Relaxed crystal structures

La3Sb3N (C2/m), relaxed in r2SCAN+rVV10:
{"group": "C2/m", "cell": {"a": 8.188, "b": 11.411, "c": 8.93, "beta": 102.59}, "sites": [["La", "4i", 0.1519, 0, 0.3822], ["La", "8j", 0.2245, 0.3334, 0.2391], ["Sb", "4g", 0, 0.125, 0], ["Sb", "4h", 0, 0.3015, 0.5], ["Sb", "4i", 0.3701, 0, 0.0807], ["N", "4i", 0.153, 0, 0.6442]]}

LaSb2Se (P4/nmm), relaxed in r2SCAN+rVV10:
{"group": "P4/nmm", "origin": 2, "cell": {"a": 4.385, "c": 11.635}, "sites": [["Sb", "4f", 0.75, 0.25, 0.1237], ["La", "2c", 0.25, 0.25, 0.3467], ["Se", "2c", 0.25, 0.25, 0.6059]]}

SrLa2Sb2Se3 (P4/nmm), relaxed in r2SCAN+rVV10:
{"group": "P4/nmm", "origin": 2, "cell": {"a": 4.284, "c": 24.785}, "sites": [["La", "2c", 0.25, 0.25, 0.0753], ["La", "2c", 0.25, 0.25, 0.7024], ["Sb", "4f", 0.75, 0.25, 0.1862], ["Se", "2c", 0.25, 0.25, 0.9518], ["Se", "2c", 0.25, 0.25, 0.3198], ["Se", "2c", 0.25, 0.25, 0.5681], ["Sr", "2c", 0.25, 0.25, 0.4401]]}

CaLa2Sb2Te3 (P4/nmm), relaxed in r2SCAN+rVV10:
{"group": "P4/nmm", "origin": 2, "cell": {"a": 4.409, "c": 25.742}, "sites": [["La", "2c", 0.25, 0.25, 0.0829], ["La", "2c", 0.25, 0.25, 0.707], ["Sb", "4f", 0.75, 0.25, 0.1877], ["Te", "2c", 0.25, 0.25, 0.9523], ["Te", "2c", 0.25, 0.25, 0.3236], ["Te", "2c", 0.25, 0.25, 0.5672], ["Ca", "2c", 0.25, 0.25, 0.4438]]}

NaLa2Sb2Se2I (P4/nmm), relaxed in r2SCAN+rVV10:
{"group": "P4/nmm", "origin": 2, "cell": {"a": 4.266, "c": 25.12}, "sites": [["La", "2c", 0.25, 0.25, 0.0745], ["La", "2c", 0.25, 0.25, 0.7071], ["Sb", "4f", 0.75, 0.25, 0.184], ["Se", "2c", 0.25, 0.25, 0.9524], ["Se", "2c", 0.25, 0.25, 0.3201], ["I", "2c", 0.25, 0.25, 0.5658], ["Na", "2c", 0.25, 0.25, 0.4355]]}

NaLa2Sb2TeSeI (P4/nmm), relaxed in r2SCAN+rVV10:
{"group": "P4/nmm", "origin": 2, "cell": {"a": 4.32, "c": 25.568}, "sites": [["La", "2c", 0.25, 0.25, 0.0858], ["La", "2c", 0.25, 0.25, 0.7017], ["Sb", "4f", 0.75, 0.25, 0.1916], ["Te", "2c", 0.25, 0.25, 0.9525], ["Se", "2c", 0.25, 0.25, 0.3238], ["I", "2c", 0.25, 0.25, 0.5641], ["Na", "2c", 0.25, 0.25, 0.4365]]}

NaLa2Sb3SeI (C2/m), relaxed in r2SCAN+rVV10:
{"group": "C2/m", "cell": {"a": 6.117, "b": 6.176, "c": 25.292, "beta": 93.8}, "sites": [["La", "4i", 0.6583, 0, 0.084], ["La", "4i", 0.1927, 0, 0.2964], ["Sb", "4i", 0.1436, 0, 0.0453], ["Sb", "8j", 0.9173, 0.2622, 0.1887], ["Se", "4i", 0.7013, 0, 0.3217], ["I", "4i", 0.2323, 0, 0.4353], ["Na", "4i", 0.7324, 0, 0.4356]]}

La2PbSb3Se2 (C2/m), relaxed in r2SCAN+rVV10:
{"group": "C2/m", "cell": {"a": 6.119, "b": 6.165, "c": 24.934, "beta": 93.89}, "sites": [["La", "4i", 0.6593, 0, 0.0854], ["La", "4i", 0.1959, 0, 0.3024], ["Sb", "4i", 0.1442, 0, 0.0459], ["Sb", "8j", 0.9189, 0.2614, 0.1918], ["Se", "4i", 0.7031, 0, 0.3238], ["Se", "4i", 0.2319, 0, 0.4273], ["Pb", "4i", 0.7345, 0, 0.4393]]}

La2SnSb2Te3 (P4/nmm), relaxed in PBEsol:
{"group": "P4/nmm", "origin": 2, "cell": {"a": 4.384, "c": 25.111}, "sites": [["La", "2c", 0.25, 0.25, 0.0834], ["La", "2c", 0.25, 0.25, 0.7105], ["Sb", "4f", 0.75, 0.25, 0.1873], ["Te", "2c", 0.25, 0.25, 0.9512], ["Te", "2c", 0.25, 0.25, 0.3234], ["Te", "2c", 0.25, 0.25, 0.5701], ["Sn", "2c", 0.25, 0.25, 0.4425]]}

La2SnSb2Te2Se (P4/nmm), relaxed in r2SCAN+rVV10:
{"group": "P4/nmm", "origin": 2, "cell": {"a": 4.356, "c": 25.266}, "sites": [["La", "2c", 0.25, 0.25, 0.086], ["La", "2c", 0.25, 0.25, 0.7028], ["Sb", "4f", 0.75, 0.25, 0.1922], ["Te", "2c", 0.25, 0.25, 0.9516], ["Se", "2c", 0.25, 0.25, 0.3241], ["Te", "2c", 0.25, 0.25, 0.5675], ["Sn", "2c", 0.25, 0.25, 0.4346]]}

La2SnSb2Se3 (P4/nmm), relaxed in PBEsol:
{"group": "P4/nmm", "origin": 2, "cell": {"a": 4.22, "c": 24.228}, "sites": [["La", "2c", 0.25, 0.25, 0.0761], ["La", "2c", 0.25, 0.25, 0.7004], ["Sb", "4f", 0.75, 0.25, 0.188], ["Se", "2c", 0.25, 0.25, 0.9505], ["Se", "2c", 0.25, 0.25, 0.323], ["Se", "2c", 0.25, 0.25, 0.5703], ["Sn", "2c", 0.25, 0.25, 0.4383]]}

PbLa2Sb2Te2Se (P4/nmm), relaxed in PBEsol:
{"group": "P4/nmm", "origin": 2, "cell": {"a": 4.355, "c": 24.989}, "sites": [["La", "2c", 0.25, 0.25, 0.0846], ["La", "2c", 0.25, 0.25, 0.7041], ["Sb", "4f", 0.75, 0.25, 0.1897], ["Te", "2c", 0.25, 0.25, 0.9515], ["Se", "2c", 0.25, 0.25, 0.3194], ["Te", "2c", 0.25, 0.25, 0.5714], ["Pb", "2c", 0.25, 0.25, 0.4367]]}

PbLa2Sb2Te3 (P4/nmm), relaxed in r2SCAN+rVV10:
{"group": "P4/nmm", "origin": 2, "cell": {"a": 4.446, "c": 25.612}, "sites": [["La", "2c", 0.25, 0.25, 0.0826], ["La", "2c", 0.25, 0.25, 0.7107], ["Sb", "4f", 0.75, 0.25, 0.1864], ["Te", "2c", 0.25, 0.25, 0.9518], ["Te", "2c", 0.25, 0.25, 0.3222], ["Te", "2c", 0.25, 0.25, 0.5738], ["Pb", "2c", 0.25, 0.25, 0.4435]]}

La2SnSb2Te3 (P4/nmm), relaxed in r2SCAN+rVV10:
{"group": "P4/nmm", "origin": 2, "cell": {"a": 4.41, "c": 25.621}, "sites": [["La", "2c", 0.25, 0.25, 0.0834], ["La", "2c", 0.25, 0.25, 0.7108], ["Sb", "4f", 0.75, 0.25, 0.1875], ["Te", "2c", 0.25, 0.25, 0.952], ["Te", "2c", 0.25, 0.25, 0.3248], ["Te", "2c", 0.25, 0.25, 0.568], ["Sn", "2c", 0.25, 0.25, 0.4423]]}

PbLa2Sb2Te3 (P4/nmm), relaxed in r2SCAN+rVV10:
{"group": "P4/nmm", "origin": 2, "cell": {"a": 4.443, "c": 51.368}, "sites": [["La", "2c", 0.25, 0.25, 0.0412], ["La", "2c", 0.25, 0.25, 0.8552], ["La", "2c", 0.25, 0.25, 0.2273], ["La", "2c", 0.25, 0.25, 0.6695], ["Sb", "4f", 0.75, 0.25, 0.093], ["Sb", "4f", 0.75, 0.25, 0.2791], ["Te", "2c", 0.25, 0.25, 0.976], ["Te", "2c", 0.25, 0.25, 0.162], ["Te", "2c", 0.25, 0.25, 0.7899], ["Te", "2c", 0.25, 0.25, 0.3467], ["Te", "2c", 0.25, 0.25, 0.5986], ["Te", "2c", 0.25, 0.25, 0.4706], ["Pb", "2c", 0.25, 0.25, 0.4073], ["Pb", "2c", 0.25, 0.25, 0.5345]]}

PbLa2Sb2Te3 (Cmcm), relaxed in r2SCAN+rVV10:
{"group": "Cmcm", "cell": {"a": 4.429, "b": 50.869, "c": 4.473}, "sites": [["La", "4c", 0, 0.2085, 0.25], ["La", "4c", 0, 0.3956, 0.25], ["Sb", "4c", 0, 0.8435, 0.25], ["Sb", "4c", 0, 0.6563, 0.25], ["Te", "4c", 0, 0.2743, 0.25], ["Te", "4c", 0, 0.0883, 0.25], ["Te", "4c", 0, 0.4618, 0.25], ["Pb", "4c", 0, 0.0287, 0.25]]}
